Relaxed surfaces of GdLuRb2O4 (P2/m)

Miller indices refer to the conventional cell with roughly a = 6.0 Å, b = 3.5 Å, c = 6.7 Å, beta = 107.3°. A slab's termination, or an adsorbate's site, needn't be the most stable one. Unless it was free, the lattice is the bulk crystal's, which may come from another functional.

A (10-1) slab (6 Gd, 6 Lu, 24 O and 12 Rb atoms), relaxed in r2SCAN+rVV10 with the first 16 atoms held:
48
Lattice="6.9102 0 0 -3.4551 7.6022 0 0 0 29.1393" pbc="T T F"
O -1.728 5.986 13.046
O 1.728 5.986 13.046
Rb 0 0.656 13.334
Rb 3.455 0.656 13.334
Gd 0 4.457 13.334
Gd 3.455 4.457 13.334
O 1.728 2.928 13.623
O 5.183 2.928 13.623
O 0 4.355 15.671
O 3.455 4.355 15.671
Lu 1.728 2.884 15.882
Lu 5.183 2.884 15.882
Rb -1.728 6.685 15.882
Rb 1.728 6.685 15.882
O 0 1.414 16.094
O 3.455 1.414 16.094
Rb 0 3.875 7.956
Rb 3.455 3.875 7.956
O 1.728 1.505 8.151
O 5.183 1.505 8.151
Gd 0 0.081 8.388
Gd 3.455 0.081 8.388
O -1.728 6.102 8.544
O 1.728 6.102 8.544
O 0 7.494 10.584
O 3.455 7.494 10.584
Rb 1.728 2.282 10.794
Rb 5.183 2.282 10.794
Lu -1.728 5.988 10.773
Lu 1.728 5.988 10.773
O 0 4.557 10.985
O 3.455 4.557 10.985
O 1.728 2.84 18.144
O 5.183 2.84 18.144
Gd 0 1.363 18.446
Gd 3.455 1.363 18.446
Rb 0 5.055 18.438
Rb 3.455 5.055 18.438
O -1.728 7.382 18.691
O 1.728 7.382 18.691
O 0 1.172 20.758
O 3.455 1.172 20.758
Lu -1.728 7.24 20.803
Lu 1.728 7.24 20.803
O 0 5.902 21.079
O 3.455 5.902 21.079
Rb 1.728 3.483 21.353
Rb 5.183 3.483 21.353

A (111) slab (10 Gd, 10 Lu, 40 O and 20 Rb atoms), relaxed in r2SCAN+rVV10:
80
Lattice="6.9134 0 0 -0.0025 15.2008 0 0 0 26.6285" pbc="T T F"
Rb 1.734 5.437 7.92
Rb 5.176 5.421 7.868
Rb 1.733 13.038 7.92
Rb 5.175 13.021 7.868
O 3.512 3.025 8.087
O 3.511 10.625 8.087
O 6.857 3.039 8.171
O 6.856 10.639 8.171
Gd 1.735 1.659 8.317
Gd 1.734 9.259 8.317
O 6.863 0.111 8.428
Lu 5.174 1.649 8.437
O 6.862 7.711 8.428
Lu 5.173 9.25 8.437
O 3.496 0.087 8.516
O 3.494 7.687 8.516
O 1.771 1.477 10.516
O 5.14 1.492 10.549
O 1.77 9.077 10.516
O 5.139 9.092 10.549
Gd 0.006 7.537 10.735
Gd 0.005 15.137 10.735
Rb 0.002 3.837 10.785
Rb 3.453 3.848 10.753
Lu 3.449 7.546 10.752
Rb 0.001 11.437 10.785
Rb 3.451 11.448 10.753
Lu 3.447 15.147 10.752
O 1.768 6.078 11.028
O 5.14 6.095 10.98
O 1.767 13.678 11.028
O 5.139 13.695 10.98
O 3.412 7.521 13.025
O 3.411 15.122 13.025
O 0.046 7.508 13.062
O 0.045 15.108 13.062
Rb 1.729 2.229 13.314
Rb 5.186 2.229 13.314
Lu 1.729 6.029 13.314
Gd 5.185 6.029 13.314
Rb 1.728 9.83 13.314
Rb 5.185 9.83 13.314
Lu 1.727 13.63 13.314
Gd 5.184 13.63 13.314
O 0.045 4.538 13.604
O 3.411 4.551 13.566
O 0.044 12.138 13.604
O 3.41 12.151 13.566
O 1.69 5.981 15.601
O 5.231 5.964 15.648
O 1.688 13.581 15.601
O 5.229 13.564 15.648
Rb 3.457 0.621 15.844
Rb 3.456 8.222 15.844
Rb 0.006 0.611 15.876
Lu 0.009 4.513 15.877
Gd 3.451 4.522 15.893
Rb 0.005 8.211 15.876
Lu 0.008 12.113 15.877
Gd 3.45 12.122 15.893
O 1.687 2.982 16.112
O 5.232 2.967 16.079
O 1.686 10.582 16.112
O 5.231 10.567 16.079
O 6.877 4.372 18.113
O 6.875 11.972 18.113
Lu 5.198 2.809 18.192
O 3.509 4.348 18.201
Lu 5.197 10.41 18.192
O 3.508 11.948 18.201
Gd 1.724 2.8 18.311
Gd 1.722 10.4 18.311
O 3.515 1.42 18.457
O 6.86 1.434 18.541
O 3.514 9.02 18.457
O 6.859 9.034 18.541
Rb 1.723 6.621 18.709
Rb 1.722 14.222 18.709
Rb 5.195 6.638 18.761
Rb 5.193 14.238 18.761

A (001) slab (4 Gd, 4 Lu, 16 O and 8 Rb atoms), relaxed in r2SCAN+rVV10:
32
Lattice="6.9102 0 0 -3.4551 5.9881 0 0 0 28.8381" pbc="T T F"
Rb 1.912 1.118 8.244
Rb 0.087 4.031 8.226
O 0.078 2.088 10.001
O -1.648 4.985 9.979
O 3.417 2.025 10.13
O 1.668 4.905 10.103
Lu 5.169 2.99 11.121
Gd 3.44 5.979 11.066
Gd 3.47 0.009 11.276
Lu 1.741 3.004 11.263
O 5.233 1.072 12.291
O 3.496 3.978 12.29
O 1.69 1.029 12.361
O -0.025 3.932 12.364
Rb -0.023 1.978 14.385
Rb -1.76 4.978 14.389
Rb 1.76 5.003 14.449
Rb 3.478 2.015 14.453
O 6.869 0.015 16.548
O 3.48 0.061 16.474
O 5.132 2.921 16.548
O 1.765 2.964 16.477
Lu 1.714 0.989 17.576
Gd -0.015 3.984 17.562
Lu 5.196 1.003 17.717
Gd 3.47 4.002 17.772
O 0.038 1.968 18.709
O -1.668 5.076 18.735
O 3.377 1.905 18.838
O 1.648 4.996 18.859
Rb 1.543 2.875 20.594
Rb -0.087 5.951 20.612

A (110) slab (4 Gd, 4 Lu, 16 O and 8 Rb atoms), relaxed in r2SCAN+rVV10 with the first 10 atoms held:
32
Lattice="6.7697 0 0 1.7647 6.6844 0 0 0 27.7309" pbc="T T F"
Gd 6.77 1.786 12.387
Lu 7.652 5.128 12.387
O 5.078 0.403 13.221
O 5.98 3.827 13.172
Rb 3.385 2.679 13.865
Rb 4.267 6.021 13.865
O 1.691 4.954 14.51
O 0.789 1.531 14.559
Lu 5.887 0.23 15.344
Gd 6.77 3.572 15.344
Rb 3.641 2.619 7.42
O 1.656 1.473 8.741
O 2.42 4.599 8.66
Gd 1.93 6.631 9.451
Lu 0.97 3.332 9.618
O 5.986 2.023 10.176
O 6.907 5.306 10.312
Rb 3.492 0.839 10.743
Rb 4.355 4.242 10.725
O 1.718 3.165 11.598
O 2.575 6.431 11.558
O 5.025 2.19 16.159
O 5.993 5.62 16.155
Rb 2.413 1.163 17.023
Rb 3.296 4.474 16.956
O 6.682 0.093 17.459
O 7.496 3.292 17.505
Lu 5.69 2.068 18.177
Gd 6.738 5.372 18.22
O 5.122 4.022 18.975
O 4.329 0.635 19.09
Rb 3.994 6.13 20.277
